Relaxed point defects in NCa3Cl3 (I4132)

Each is one defect in a periodic cell, named by the atoms that it adds and removes. Nearby atoms may have rearranged, and its site needn't be the most stable one. Unless it was free, the lattice is the bulk crystal's, which may come from another functional.

One interstitial Ca atom (Ca25Cl24N8, charge +1, atomic moments summing to 0.4 μB), loosely relaxed in r2SCAN:
57
Lattice="0 0 -10.733 0 10.733 0 10.733 0 0" pbc="T T T"
Ca 3.881 1.372 -9.529
Ca 6.931 4.06 -9.541
Cl 6.778 1.325 -9.369
N 1.384 1.375 -9.353
N 9.425 4.043 -9.351
Cl 1.373 6.776 -9.42
Cl 6.728 6.792 -9.394
Cl 4.121 9.383 -9.392
Cl 9.394 9.431 -9.379
Ca 9.643 1.628 -9.292
Ca 1.194 3.885 -9.341
Cl 4.062 4.088 -9.338
Ca 9.417 6.474 -9.108
Ca 1.437 9.634 -9.09
Ca 1.371 1.21 -6.846
Ca 9.416 4.212 -6.833
Cl 4.094 1.399 -6.677
Cl 6.698 3.996 -6.69
Cl 4.046 6.704 -6.723
N 9.417 6.732 -6.679
Ca 1.178 6.917 -6.692
Ca 9.647 9.204 -6.689
N 1.386 9.425 -6.682
Cl 6.775 9.432 -6.738
Cl 9.386 1.336 -6.604
Cl 1.402 4.064 -6.625
Ca 6.916 6.709 -6.502
Ca 3.897 9.418 -6.518
Ca 9.2 6.672 -4.263
Ca 1.633 9.421 -4.267
Ca 6.459 9.199 -4.056
Cl 6.781 1.331 -4.005
Cl 9.445 3.984 -3.956
Cl 4.009 4.054 -4.033
Cl 1.335 6.737 -3.956
N 6.73 6.736 -3.993
Ca 4.235 6.908 -4.01
N 4.052 9.428 -3.996
Cl 9.399 9.458 -3.99
Cl 1.322 1.372 -3.95
Ca 4.05 1.196 -3.817
Ca 6.728 4.23 -3.835
Ca 6.678 6.459 -1.523
Ca 4.051 9.638 -1.528
N 4.049 1.377 -1.317
Cl 9.437 1.36 -1.349
Ca 6.47 1.636 -1.32
Ca 4.216 3.897 -1.32
N 6.729 4.049 -1.318
Cl 1.338 4.119 -1.334
Cl 9.449 6.748 -1.332
Cl 3.994 6.771 -1.288
Cl 1.355 9.385 -1.304
Cl 6.749 9.405 -1.275
Ca 9.417 9.415 -1.314
Ca 1.644 1.438 -1.088
Ca 9.196 4.056 -1.094

Cl in place of one N atom (Ca24Cl25N7, charge +2), relaxed in r2SCAN:
56
Lattice="0 0 -10.733 0 10.733 0 10.733 0 0" pbc="T T T"
Ca 4.12 1.297 -9.709
Ca 6.824 4.119 -9.609
Cl 1.339 1.341 -9.394
Cl 6.707 1.331 -9.384
Cl 3.941 3.976 -9.392
N 9.378 4.044 -9.401
Ca 1.023 4.121 -9.438
Cl 1.35 6.707 -9.403
Cl 6.614 6.801 -9.398
Cl 4.049 9.371 -9.396
Cl 9.446 9.481 -9.397
Ca 9.293 1.663 -9.345
Ca 9.295 6.596 -9.163
Ca 1.389 9.294 -9.069
Ca 9.358 4.245 -6.876
Cl 3.97 1.345 -6.792
Cl 1.343 3.94 -6.76
Cl 9.366 1.34 -6.685
Cl 6.652 3.994 -6.738
Cl 3.993 6.653 -6.738
N 9.394 6.705 -6.701
Ca 9.548 9.166 -6.679
N 1.336 9.377 -6.689
Cl 6.704 9.428 -6.74
Ca 1.291 1.022 -6.613
Ca 1.121 6.822 -6.616
Ca 6.872 6.709 -6.506
Ca 3.86 9.359 -6.489
Ca 9.177 6.712 -4.178
Cl 6.8 1.337 -4.12
Cl 3.994 3.997 -4.082
Ca 1.567 9.296 -4.136
Cl 1.329 1.351 -4.027
Cl 9.428 3.992 -4.033
N 6.703 6.703 -4.032
Ca 4.23 6.876 -4.024
Ca 6.551 9.178 -4.021
N 4.028 9.398 -4.031
Cl 9.429 9.426 -3.973
Ca 4.118 1.126 -3.909
Ca 6.709 4.229 -3.859
Cl 1.338 6.614 -3.934
Ca 6.713 6.555 -1.558
Ca 4.056 9.547 -1.568
N 4.042 1.335 -1.356
Ca 1.663 1.39 -1.44
Ca 6.598 1.571 -1.439
Ca 4.241 3.858 -1.377
Cl 1.335 4.05 -1.364
Cl 9.481 1.34 -1.289
N 6.7 4.032 -1.335
Cl 3.992 6.702 -1.306
Cl 9.426 6.764 -1.3
Cl 1.339 9.447 -1.251
Cl 6.762 9.434 -1.307
Ca 9.163 4.058 -1.188

Cl in place of one N atom (Ca24Cl25N7, charge +1, atomic moments summing to 0.4 μB), relaxed in r2SCAN:
56
Lattice="0 0 -10.733 0 10.733 0 10.733 0 0" pbc="T T T"
Ca 4.105 1.273 -9.709
Ca 6.828 4.118 -9.62
Cl 1.341 1.337 -9.385
Cl 6.708 1.341 -9.391
Cl 3.943 3.963 -9.389
N 9.355 4.048 -9.398
Ca 1.016 4.097 -9.404
Cl 1.356 6.7 -9.419
Cl 6.634 6.797 -9.392
Cl 4.057 9.345 -9.381
Cl 9.42 9.486 -9.405
Ca 9.31 1.658 -9.322
Ca 9.322 6.599 -9.164
Ca 1.379 9.307 -9.098
Ca 9.382 4.241 -6.879
Cl 3.994 1.357 -6.803
Cl 9.357 1.331 -6.661
Cl 1.361 3.964 -6.714
Cl 6.671 3.998 -6.743
Cl 3.999 6.668 -6.734
N 9.378 6.704 -6.706
Ca 9.58 9.172 -6.693
N 1.341 9.374 -6.692
Cl 6.708 9.421 -6.737
Ca 1.302 1.046 -6.623
Ca 1.113 6.838 -6.644
Ca 6.879 6.71 -6.499
Ca 3.835 9.377 -6.49
Ca 9.189 6.71 -4.2
Ca 1.565 9.328 -4.155
Cl 6.782 1.344 -4.114
Cl 3.999 4.001 -4.075
Cl 1.328 1.37 -4.016
Cl 9.419 3.994 -4.022
Cl 1.343 6.635 -3.951
N 6.71 6.708 -4.022
Ca 4.23 6.884 -4.027
Ca 6.534 9.184 -4.025
N 4.033 9.388 -4.021
Cl 9.413 9.418 -3.984
Ca 4.094 1.113 -3.916
Ca 6.706 4.239 -3.86
Ca 6.709 6.545 -1.555
Ca 4.035 9.561 -1.558
N 4.058 1.347 -1.366
Ca 1.663 1.355 -1.413
Ca 6.587 1.571 -1.435
Ca 4.239 3.85 -1.371
Cl 1.341 4.037 -1.353
Cl 9.47 1.34 -1.28
N 6.708 4.029 -1.346
Cl 3.996 6.704 -1.31
Cl 9.416 6.759 -1.319
Cl 1.323 9.398 -1.282
Cl 6.746 9.427 -1.314
Ca 9.176 4.055 -1.168

Cl in place of one Ca atom (Ca23Cl25N8, charge +1), relaxed in r2SCAN:
56
Lattice="0 0 -10.733 0 10.733 0 10.733 0 0" pbc="T T T"
Ca 3.939 1.283 -9.533
Ca 6.855 4.013 -9.531
Ca 1.377 9.298 -9.479
Cl 4.075 9.308 -9.461
Cl 9.403 9.333 -9.479
Cl 6.714 1.28 -9.385
Cl 1.358 6.586 -9.398
Cl 6.664 6.723 -9.358
N 9.418 3.944 -9.289
Cl 3.966 3.998 -9.311
N 1.373 1.015 -9.243
Ca 9.484 1.471 -9.231
Ca 1.094 3.818 -9.238
Ca 9.349 6.446 -9.12
Cl 1.222 0.545 -7.529
N 1.374 9.566 -7.038
Ca 9.359 4.062 -6.793
Ca 9.498 9.257 -6.778
Cl 6.712 9.403 -6.779
Cl 4.256 1.441 -6.743
Cl 6.632 4.059 -6.664
Ca 1.073 6.706 -6.685
Cl 3.956 6.812 -6.742
N 9.425 6.781 -6.688
Cl 8.995 1.329 -6.609
Cl 1.336 4.011 -6.595
Ca 3.955 9.542 -6.576
Ca 6.91 6.718 -6.481
Ca 9.194 6.776 -4.179
Ca 1.612 9.556 -4.238
N 4.018 9.493 -4.106
Cl 9.47 9.488 -4.067
Ca 4.026 1.268 -3.977
Cl 6.744 1.395 -4.005
Cl 1.319 1.457 -3.999
Cl 3.986 4.119 -4.001
N 6.719 6.772 -4.015
Cl 1.35 6.856 -4.022
Ca 4.241 6.978 -4.036
Ca 6.571 9.257 -4.041
Cl 9.425 4.063 -3.938
Ca 6.707 4.266 -3.787
Ca 4.086 9.671 -1.608
Ca 6.71 6.56 -1.5
Cl 1.344 9.373 -1.461
Ca 1.6 1.351 -1.3
N 3.994 1.369 -1.28
Ca 6.518 1.582 -1.34
Ca 4.22 3.872 -1.29
N 6.705 4.046 -1.28
Cl 9.432 6.727 -1.277
Cl 3.99 6.775 -1.323
Cl 6.779 9.439 -1.334
Cl 9.448 1.304 -1.234
Cl 1.338 4.023 -1.204
Ca 9.184 4.011 -1.077

Cl in place of one Ca atom (Ca23Cl25N8, charge +3), loosely relaxed in r2SCAN:
56
Lattice="0 0 -10.733 0 10.733 0 10.733 0 0" pbc="T T T"
Ca 3.931 1.308 -9.625
Ca 1.329 9.225 -9.553
Ca 6.791 4.024 -9.501
Cl 3.998 9.348 -9.465
Cl 6.638 1.275 -9.398
Cl 9.393 9.314 -9.428
Ca 9.328 1.466 -9.266
Ca 1.047 3.801 -9.267
N 9.371 3.913 -9.269
Cl 3.912 3.993 -9.336
Cl 1.336 6.559 -9.281
Cl 6.635 6.728 -9.32
Ca 9.32 6.412 -9.087
N 1.272 0.988 -8.987
Cl 1.329 0.591 -7.444
N 1.387 9.779 -7.054
Cl 4.213 1.415 -6.828
Ca 9.307 3.972 -6.751
Cl 6.733 9.377 -6.764
Cl 3.913 6.804 -6.725
Ca 9.439 9.156 -6.737
Cl 9.172 1.215 -6.629
Cl 1.289 3.827 -6.62
Cl 6.601 4.011 -6.649
Ca 1.074 6.449 -6.564
N 9.422 6.717 -6.641
Ca 4.043 9.511 -6.578
Ca 6.867 6.672 -6.457
Cl 1.365 1.416 -4.226
Ca 1.614 9.502 -4.24
Ca 4.082 1.283 -4.073
Ca 9.194 6.734 -4.115
Cl 9.48 9.442 -4.054
N 4.023 9.495 -4.134
Cl 6.788 1.398 -4.037
Cl 3.975 4.127 -4.031
N 6.712 6.774 -4.002
Ca 4.236 6.967 -4.025
Ca 6.604 9.262 -4.016
Cl 9.413 4.029 -3.914
Cl 1.349 6.823 -3.947
Ca 6.692 4.276 -3.796
Ca 1.569 1.48 -1.604
Ca 4.061 9.681 -1.632
Ca 6.705 6.616 -1.467
Cl 1.314 9.493 -1.487
Ca 6.503 1.583 -1.373
N 3.95 1.391 -1.332
Ca 4.161 3.923 -1.323
N 6.669 4.06 -1.279
Cl 3.982 6.805 -1.318
Cl 6.746 9.468 -1.319
Cl 9.472 1.319 -1.24
Cl 1.301 4.102 -1.218
Cl 9.421 6.739 -1.235
Ca 9.17 4.028 -1.067

Cl in place of one Ca atom (Ca23Cl25N8, charge -1), loosely relaxed in r2SCAN:
56
Lattice="0 0 -10.733 0 10.733 0 10.733 0 0" pbc="T T T"
N 1.329 1.416 -9.785
Ca 6.913 4.024 -9.561
Ca 3.726 1.419 -9.526
Ca 1.279 9.796 -9.52
Cl 6.683 1.325 -9.404
Ca 9.647 1.559 -9.36
Ca 1.159 3.789 -9.387
N 9.38 4.041 -9.376
Cl 4.027 4.127 -9.366
Cl 1.35 6.788 -9.386
Cl 6.688 6.753 -9.375
Cl 3.963 9.411 -9.397
Cl 9.356 9.392 -9.392
Ca 9.398 6.483 -9.137
Cl 1.321 10.643 -7.067
Ca 9.405 4.094 -6.869
Cl 9.123 1.339 -6.718
Cl 4.277 1.395 -6.721
Cl 1.367 3.984 -6.693
Cl 6.669 4.033 -6.689
Ca 1.129 6.706 -6.656
Cl 4.051 6.746 -6.725
N 9.377 6.711 -6.667
Ca 9.582 9.19 -6.68
Cl 6.707 9.392 -6.731
Ca 6.929 6.704 -6.491
Ca 3.84 9.477 -6.483
N 1.316 8.986 -6.386
Ca 9.197 6.714 -4.2
Cl 1.314 1.376 -4.054
Cl 4.007 4.099 -4.052
Ca 1.574 9.417 -4.084
Cl 6.751 1.382 -4.036
Cl 9.423 4.011 -3.988
N 6.719 6.745 -4.001
Ca 4.246 6.951 -4.016
Ca 6.53 9.244 -4.015
N 4.05 9.427 -4.032
Cl 9.392 9.429 -3.975
Ca 4.013 1.235 -3.928
Cl 1.352 6.692 -3.936
Ca 6.717 4.255 -3.806
Ca 4.066 9.72 -1.56
Ca 6.713 6.54 -1.517
Cl 9.35 1.337 -1.37
N 4.067 1.417 -1.408
Cl 1.344 4.2 -1.372
Cl 1.327 9.38 -1.405
Ca 1.549 1.478 -1.334
Ca 6.497 1.581 -1.345
Ca 4.225 3.875 -1.339
N 6.709 4.079 -1.335
Cl 4.012 6.793 -1.302
Cl 9.42 6.768 -1.306
Cl 6.752 9.42 -1.297
Ca 9.195 4.041 -1.11

Cl in place of one Ca atom (Ca23Cl25N8, charge -3), loosely relaxed in r2SCAN:
56
Lattice="0 0 -10.733 0 10.733 0 10.733 0 0" pbc="T T T"
N 1.613 1.449 -9.86
Ca 3.869 1.367 -9.7
Cl 6.678 1.258 -9.559
Ca 6.941 3.984 -9.572
N 9.356 3.953 -9.378
Cl 4.11 4.087 -9.4
Cl 1.376 6.647 -9.42
Cl 6.758 6.726 -9.408
Cl 4.006 9.364 -9.404
Ca 9.57 1.56 -9.3
Ca 1.274 3.644 -9.273
Cl 9.521 9.415 -9.254
Ca 9.462 6.423 -9.061
Ca 1.423 10.104 -8.803
Cl 0.465 1.359 -7.131
Cl 4.072 1.294 -6.815
Cl 8.258 1.378 -6.846
Ca 9.483 3.974 -6.824
Cl 6.588 4.081 -6.715
N 9.355 6.416 -6.657
Cl 4.108 6.693 -6.733
Ca 1.082 6.883 -6.707
Cl 6.686 9.302 -6.728
Cl 1.513 4.243 -6.615
Ca 7 6.683 -6.516
N 1.388 9.133 -6.494
Ca 3.759 9.381 -6.491
Ca 9.838 9.803 -6.534
Ca 9.247 6.661 -4.289
Ca 1.581 9.364 -4.183
Cl 6.719 1.328 -4.057
Cl 4.025 4.039 -4.069
Ca 4.004 1.149 -3.965
Cl 1.328 1.331 -4.021
N 6.735 6.684 -3.992
Ca 4.241 6.904 -4.039
Ca 6.516 9.167 -4.041
N 4.093 9.353 -4.005
Cl 9.436 3.932 -3.948
Cl 1.353 6.647 -3.929
Cl 9.39 9.386 -3.903
Ca 6.734 4.239 -3.849
Ca 4.026 9.631 -1.575
N 4.146 1.359 -1.516
Ca 6.747 6.489 -1.548
Ca 6.527 1.565 -1.432
Ca 4.236 3.793 -1.374
N 6.743 4.041 -1.379
Cl 9.376 1.298 -1.339
Ca 1.546 1.357 -1.322
Cl 1.367 4.12 -1.339
Cl 4.043 6.702 -1.32
Cl 9.437 6.721 -1.311
Cl 1.346 9.343 -1.336
Cl 6.751 9.377 -1.321
Ca 9.256 4.011 -1.074

Cl in place of one Ca atom (Ca23Cl25N8, charge +2, atomic moments summing to 0.7 μB), loosely relaxed in r2SCAN:
56
Lattice="0 0 -10.733 0 10.733 0 10.733 0 0" pbc="T T T"
Ca 3.948 1.314 -9.618
Ca 6.82 4.035 -9.531
Ca 1.347 9.269 -9.519
Cl 4.023 9.35 -9.455
Cl 6.674 1.289 -9.399
Cl 9.402 9.323 -9.437
Ca 9.375 1.485 -9.263
Ca 1.051 3.817 -9.27
N 9.386 3.918 -9.281
Cl 3.929 4.003 -9.322
Cl 1.346 6.583 -9.3
Cl 6.645 6.735 -9.325
Ca 9.329 6.415 -9.099
N 1.308 1.013 -9.047
Cl 1.345 0.605 -7.459
N 1.384 9.753 -7.051
Cl 4.287 1.426 -6.807
Ca 9.314 4.012 -6.776
Cl 6.742 9.383 -6.765
Cl 6.61 4.027 -6.654
N 9.448 6.741 -6.665
Cl 3.929 6.819 -6.724
Ca 9.465 9.174 -6.741
Cl 9.13 1.251 -6.635
Cl 1.3 3.86 -6.623
Ca 1.075 6.49 -6.585
Ca 4.04 9.532 -6.56
Ca 6.905 6.684 -6.452
Cl 1.378 1.433 -4.174
Ca 1.623 9.521 -4.232
Ca 9.199 6.748 -4.146
N 4.018 9.501 -4.125
Cl 9.48 9.464 -4.054
Ca 4.097 1.276 -4.044
Cl 6.803 1.406 -4.02
Cl 3.991 4.124 -4.014
Cl 1.362 6.838 -3.961
N 6.727 6.781 -3.999
Ca 4.255 6.98 -4.02
Ca 6.589 9.262 -4.018
Cl 9.419 4.038 -3.925
Ca 6.706 4.284 -3.775
Ca 4.088 9.698 -1.629
Ca 1.606 1.457 -1.542
Ca 6.703 6.581 -1.473
Cl 1.337 9.474 -1.472
Ca 6.512 1.603 -1.363
N 3.969 1.402 -1.323
Ca 4.222 3.92 -1.303
N 6.697 4.054 -1.278
Cl 9.423 6.735 -1.255
Cl 3.986 6.809 -1.312
Cl 6.774 9.463 -1.318
Cl 9.483 1.323 -1.242
Cl 1.328 4.087 -1.22
Ca 9.168 4.027 -1.074

Cl in place of one Ca atom (Ca23Cl25N8, charge -2, atomic moments summing to 0.7 μB), loosely relaxed in r2SCAN:
56
Lattice="0 0 -10.733 0 10.733 0 10.733 0 0" pbc="T T T"
N 1.51 1.393 -9.899
Ca 3.888 1.344 -9.637
Ca 6.921 4.021 -9.557
Cl 6.693 1.298 -9.476
N 9.386 3.973 -9.389
Cl 4.045 4.056 -9.38
Cl 1.359 6.721 -9.408
Cl 6.718 6.738 -9.403
Cl 4.049 9.365 -9.394
Ca 9.529 1.551 -9.295
Ca 1.166 3.749 -9.284
Cl 9.436 9.403 -9.282
Ca 9.418 6.481 -9.055
Ca 1.392 9.721 -8.967
Cl 0.753 1.237 -7.492
Cl 4.153 1.317 -6.779
Ca 9.455 4.069 -6.823
Cl 8.528 1.424 -6.71
Cl 6.616 4.075 -6.704
N 9.35 6.469 -6.653
Cl 4.104 6.69 -6.73
Ca 1.09 6.827 -6.663
Cl 6.717 9.357 -6.723
Cl 1.471 4.179 -6.622
N 1.408 9.075 -6.556
Ca 9.899 9.765 -6.571
Ca 6.979 6.716 -6.512
Ca 3.774 9.398 -6.495
Ca 9.229 6.698 -4.265
Ca 1.59 9.337 -4.212
Cl 1.302 1.309 -4.068
Ca 4.002 1.153 -3.967
Cl 6.707 1.34 -4.025
Cl 4.011 4.041 -4.047
N 6.723 6.695 -3.989
Ca 4.242 6.912 -4.041
Ca 6.521 9.185 -4.043
N 4.072 9.38 -3.993
Cl 9.425 3.972 -3.949
Cl 1.353 6.634 -3.908
Cl 9.409 9.408 -3.928
Ca 6.721 4.239 -3.833
Ca 4.036 9.624 -1.566
Ca 6.733 6.505 -1.546
Ca 1.554 1.35 -1.374
N 4.075 1.362 -1.416
Ca 6.509 1.565 -1.391
Ca 4.244 3.822 -1.352
Cl 9.368 1.311 -1.318
N 6.725 4.035 -1.336
Cl 1.366 4.091 -1.315
Cl 4.026 6.712 -1.319
Cl 9.423 6.732 -1.294
Cl 1.347 9.351 -1.307
Cl 6.751 9.393 -1.32
Ca 9.23 4.026 -1.094

N in place of one Cl atom (Ca24Cl23N9, charge -2), relaxed in r2SCAN:
56
Lattice="0 0 -10.733 0 10.733 0 10.733 0 0" pbc="T T T"
Ca 7.015 4.042 -9.783
Ca 3.757 1.368 -9.656
Ca 1.268 3.847 -9.461
Cl 6.712 1.346 -9.397
Ca 9.667 1.604 -9.425
Cl 4.128 4.049 -9.357
Cl 1.403 6.737 -9.387
Cl 6.706 6.75 -9.396
Cl 4.069 9.379 -9.384
Cl 9.358 9.388 -9.41
N 9.438 4.078 -9.342
N 1.346 1.192 -9.237
Ca 9.421 6.487 -9.218
Ca 1.343 9.586 -9.19
Ca 9.399 4.219 -6.952
Ca 1.342 1.133 -6.898
Cl 9.349 1.338 -6.701
Cl 4.06 1.36 -6.71
Cl 1.374 4.02 -6.651
Cl 6.697 4.006 -6.715
Cl 4.035 6.689 -6.739
N 9.402 6.737 -6.702
Ca 1.141 6.886 -6.691
Ca 9.604 9.189 -6.711
N 1.34 9.329 -6.654
Cl 6.706 9.414 -6.736
Ca 6.921 6.694 -6.518
Ca 3.808 9.396 -6.504
Ca 9.167 6.705 -4.234
Ca 1.543 9.376 -4.208
Cl 1.279 1.338 -4.05
Cl 6.711 1.344 -4.069
Cl 3.979 4.039 -4.115
Cl 9.429 4.008 -4.07
N 6.707 6.74 -4.058
N 4.014 9.377 -4.052
Cl 1.339 6.661 -3.976
Ca 4.247 6.909 -4.023
Ca 6.495 9.197 -4.015
Cl 9.381 9.42 -4.003
Ca 3.995 1.161 -3.809
Ca 6.701 4.207 -3.752
Ca 6.704 6.432 -1.527
Ca 4.017 9.63 -1.535
N 3.985 1.284 -1.4
Cl 9.297 1.327 -1.373
Ca 6.399 1.723 -1.361
Ca 3.549 3.896 -1.376
N 6.683 4.085 -1.407
Cl 9.429 6.794 -1.364
Cl 3.98 6.76 -1.325
Cl 1.306 9.33 -1.343
Cl 6.721 9.393 -1.327
Ca 1.435 1.404 -1.164
Ca 9.914 4.068 -1.218
N 1.36 3.586 -0.911

N in place of one Cl atom (Ca24Cl23N9, charge -1, atomic moments summing to 0.6 μB), relaxed in r2SCAN:
56
Lattice="0 0 -10.733 0 10.733 0 10.733 0 0" pbc="T T T"
Ca 6.959 4.04 -9.728
Ca 3.804 1.353 -9.627
Cl 6.71 1.336 -9.389
Ca 9.616 1.582 -9.407
Ca 1.232 3.867 -9.427
N 9.428 4.057 -9.38
Cl 1.374 6.744 -9.412
Cl 6.694 6.748 -9.397
Cl 4.059 9.374 -9.393
Cl 9.362 9.398 -9.414
N 1.343 1.293 -9.347
Cl 4.105 4.039 -9.334
Ca 9.4 6.504 -9.198
Ca 1.342 9.602 -9.202
Ca 1.344 1.154 -6.924
Ca 9.4 4.223 -6.945
Cl 9.36 1.341 -6.694
Cl 4.057 1.36 -6.712
Cl 1.371 4.035 -6.658
Cl 6.702 4.004 -6.712
Cl 4.028 6.688 -6.737
N 9.397 6.727 -6.705
Ca 1.138 6.906 -6.707
Ca 9.592 9.194 -6.713
N 1.34 9.381 -6.697
Cl 6.708 9.415 -6.734
Ca 6.907 6.697 -6.514
Ca 3.82 9.392 -6.515
Ca 9.169 6.711 -4.227
Ca 1.55 9.387 -4.22
Cl 6.724 1.34 -4.069
Cl 1.309 1.358 -4.065
Cl 3.979 4.03 -4.078
Cl 9.427 4.011 -4.043
Cl 1.336 6.673 -3.992
N 6.704 6.724 -4.046
Ca 4.238 6.908 -4.028
Ca 6.511 9.19 -4.016
N 4.022 9.386 -4.048
Cl 9.391 9.419 -4.008
Ca 4.016 1.147 -3.817
Ca 6.701 4.204 -3.765
Ca 6.705 6.445 -1.528
Ca 4.017 9.619 -1.543
N 3.999 1.314 -1.371
Cl 9.32 1.299 -1.361
Ca 6.458 1.664 -1.361
N 6.663 4.055 -1.377
Cl 1.309 9.347 -1.351
Ca 3.793 3.831 -1.342
Cl 3.982 6.728 -1.329
Cl 9.428 6.754 -1.349
Cl 6.718 9.391 -1.323
Ca 1.474 1.387 -1.191
Ca 9.683 4.028 -1.151
N 1.359 3.656 -0.967

N in place of one Ca atom (Ca23Cl24N9, charge +1), loosely relaxed in r2SCAN:
56
Lattice="0 0 -10.733 0 10.733 0 10.733 0 0" pbc="T T T"
Ca 1.168 9.206 -9.623
Cl 3.96 9.252 -9.568
Ca 6.827 3.97 -9.481
Cl 9.214 9.233 -9.512
Ca 3.794 1.232 -9.395
Cl 6.673 1.241 -9.367
Cl 3.92 3.959 -9.269
Cl 1.324 6.534 -9.33
Cl 6.615 6.673 -9.315
Ca 9.451 1.376 -9.187
Ca 1.058 3.757 -9.188
N 9.405 3.885 -9.235
Ca 9.311 6.378 -9.068
N 1.266 0.76 -8.92
N 1.875 0.122 -7.889
N 1.307 9.8 -7.252
Cl 3.929 6.905 -6.753
Ca 9.502 9.245 -6.815
Cl 6.701 9.42 -6.809
Cl 4.484 1.538 -6.7
Ca 9.379 4.012 -6.735
N 9.443 6.774 -6.666
Ca 3.852 9.688 -6.699
Cl 9.337 1.274 -6.562
Cl 1.36 3.975 -6.563
Cl 6.679 4.069 -6.611
Ca 1.078 6.612 -6.622
Ca 6.895 6.738 -6.451
Ca 1.623 9.609 -4.315
Ca 9.186 6.801 -4.158
Cl 1.39 1.517 -4.142
Ca 4.234 7.046 -4.056
Ca 6.547 9.308 -4.083
Cl 9.475 9.502 -4.1
N 3.993 9.565 -4.129
Ca 4.099 1.311 -4.021
Cl 6.828 1.433 -3.965
Cl 3.99 4.17 -3.962
N 6.713 6.808 -4.003
Cl 1.348 6.911 -3.987
Cl 9.43 4.086 -3.889
Ca 6.705 4.309 -3.732
Cl 1.292 9.494 -1.552
Ca 4.045 9.719 -1.637
Ca 1.631 1.466 -1.503
Ca 6.697 6.596 -1.458
Cl 6.742 9.463 -1.367
N 3.968 1.402 -1.298
Ca 6.459 1.588 -1.308
Cl 3.972 6.797 -1.345
Cl 9.507 1.307 -1.183
Ca 4.217 3.894 -1.244
N 6.695 4.051 -1.232
Cl 9.424 6.721 -1.245
Cl 1.325 4.089 -1.148
Ca 9.161 4.006 -1.026

N in place of one Ca atom (Ca23Cl24N9, charge +3), loosely relaxed in r2SCAN:
56
Lattice="0 0 -10.733 0 10.733 0 10.733 0 0" pbc="T T T"
Ca 1.348 8.879 -9.88
Ca 3.941 1.343 -9.696
Ca 6.761 4.049 -9.486
Cl 3.911 9.38 -9.479
Cl 6.608 1.281 -9.389
Cl 9.514 9.315 -9.422
Cl 3.88 4.006 -9.302
Cl 6.669 6.759 -9.265
Ca 9.257 1.47 -9.242
Ca 1.003 3.754 -9.235
N 9.359 3.885 -9.234
Cl 1.374 6.434 -9.119
Ca 9.335 6.361 -8.985
N 1.292 0.937 -8.832
N 1.338 0.104 -7.991
N 1.387 9.92 -7.238
Cl 4.039 1.418 -6.913
Cl 6.809 9.394 -6.768
Ca 9.29 3.893 -6.709
Cl 3.869 6.869 -6.692
Ca 9.479 9.097 -6.725
Cl 9.37 1.139 -6.638
Cl 1.279 3.708 -6.62
Cl 6.596 4.007 -6.604
N 9.469 6.704 -6.573
Ca 4.157 9.552 -6.583
Ca 1.083 6.283 -6.412
Ca 6.917 6.671 -6.387
Cl 1.394 1.406 -4.338
Ca 1.677 9.531 -4.272
Ca 4.117 1.339 -4.161
N 4.052 9.543 -4.166
Ca 9.228 6.771 -4.05
Cl 9.541 9.479 -4.056
Cl 6.813 1.453 -4.045
Cl 3.967 4.18 -3.997
Ca 4.286 7.035 -3.996
Ca 6.654 9.31 -4.002
Cl 9.446 4.056 -3.868
N 6.749 6.827 -3.948
Cl 1.391 6.875 -3.85
Ca 6.707 4.348 -3.71
Ca 1.595 1.634 -1.762
Ca 4.088 9.797 -1.692
Cl 1.31 9.658 -1.595
N 3.947 1.475 -1.359
Ca 6.5 1.673 -1.379
Ca 6.706 6.651 -1.408
Ca 4.186 4.001 -1.28
Cl 3.948 6.917 -1.271
Cl 6.756 9.53 -1.298
Cl 9.536 1.353 -1.198
N 6.671 4.112 -1.233
Cl 1.296 4.194 -1.166
Cl 9.464 6.78 -1.139
Ca 9.142 4.053 -1.013

N in place of one Ca atom (Ca23Cl24N9, charge -1, atomic moments summing to 1.2 μB), loosely relaxed in r2SCAN:
56
Lattice="0 0 -10.733 0 10.733 0 10.733 0 0" pbc="T T T"
N 1.33 1.49 -9.791
Ca 3.716 1.459 -9.558
Ca 6.91 4.063 -9.587
Ca 1.266 9.927 -9.454
Cl 6.686 1.373 -9.386
Ca 9.66 1.607 -9.396
Ca 1.163 3.838 -9.384
N 9.361 4.076 -9.394
Cl 4.038 4.152 -9.373
Cl 1.358 6.716 -9.428
Cl 6.696 6.785 -9.381
Cl 9.313 9.444 -9.438
Cl 3.988 9.475 -9.38
Ca 9.414 6.535 -9.164
N 1.246 9.249 -7.317
Ca 9.413 4.115 -6.911
Cl 9.439 1.313 -6.729
Cl 3.95 1.415 -6.73
Cl 1.364 4.036 -6.684
Cl 6.683 4.033 -6.702
Ca 1.108 6.725 -6.688
Cl 4.028 6.807 -6.731
N 9.392 6.759 -6.686
Ca 9.535 9.254 -6.714
Cl 6.686 9.446 -6.724
Ca 6.923 6.729 -6.503
Ca 3.825 9.524 -6.445
N 1.369 9.081 -6.061
Ca 9.206 6.735 -4.224
Cl 1.306 1.295 -4.06
Cl 6.732 1.4 -4.069
Cl 4.014 4.111 -4.059
Cl 9.415 4.029 -4.023
N 6.719 6.753 -4.022
Ca 4.247 6.96 -4.017
Ca 6.529 9.254 -4.005
N 4.063 9.433 -3.977
Cl 9.381 9.434 -3.983
Ca 3.997 1.24 -3.906
Cl 1.352 6.63 -3.93
Ca 1.605 9.357 -3.876
Ca 6.72 4.273 -3.815
Ca 6.716 6.57 -1.532
Ca 4.102 9.73 -1.494
N 4.074 1.436 -1.418
Cl 9.345 1.382 -1.4
Ca 6.504 1.624 -1.351
Cl 1.351 4.216 -1.386
Ca 1.541 1.507 -1.333
Ca 4.227 3.895 -1.344
N 6.717 4.115 -1.349
Cl 4.021 6.799 -1.306
Cl 9.416 6.802 -1.331
Cl 1.349 9.382 -1.286
Cl 6.786 9.459 -1.302
Ca 9.21 4.083 -1.134
